Relaxed crystal structures

La3CoSi2 (Pnma), relaxed in r2SCAN:
{"group": "Pnma", "cell": {"a": 12.116, "b": 4.306, "c": 11.714}, "sites": [["La", "4c", 0.0592, 0.25, 0.1255], ["La", "4c", 0.2176, 0.25, 0.799], ["La", "4c", 0.3827, 0.25, 0.0578], ["Co", "4c", 0.1298, 0.25, 0.3613], ["Si", "4c", 0.2965, 0.25, 0.4881], ["Si", "4c", 0.4673, 0.25, 0.817]]}

Ca2PtSi2 (C2/m), relaxed in r2SCAN:
{"group": "C2/m", "cell": {"a": 10.545, "b": 4.311, "c": 10.384, "beta": 118.86}, "sites": [["Ca", "4i", 0.0042, 0, 0.324], ["Ca", "4i", 0.1918, 0, 0.11], ["Pt", "4i", 0.2707, 0, 0.6492], ["Si", "4i", 0.3545, 0, 0.4464], ["Si", "4i", 0.4926, 0, 0.1132]]}

Ca2PtSi2 (Immm), relaxed in r2SCAN:
{"group": "Immm", "cell": {"a": 4.117, "b": 5.279, "c": 9.291}, "sites": [["Ca", "4i", 0, 0, 0.2976], ["Pt", "2b", 0, 0.5, 0.5], ["Si", "4g", 0, 0.26, 0]]}

Cu6ZnSi (Fm-3m), relaxed in r2SCAN:
{"group": "Fm-3m", "cell": {"a": 7.212}, "sites": [["Cu", "24d", 0, 0.25, 0.25], ["Zn", "4a", 0, 0, 0], ["Si", "4b", 0.5, 0.5, 0.5]]}
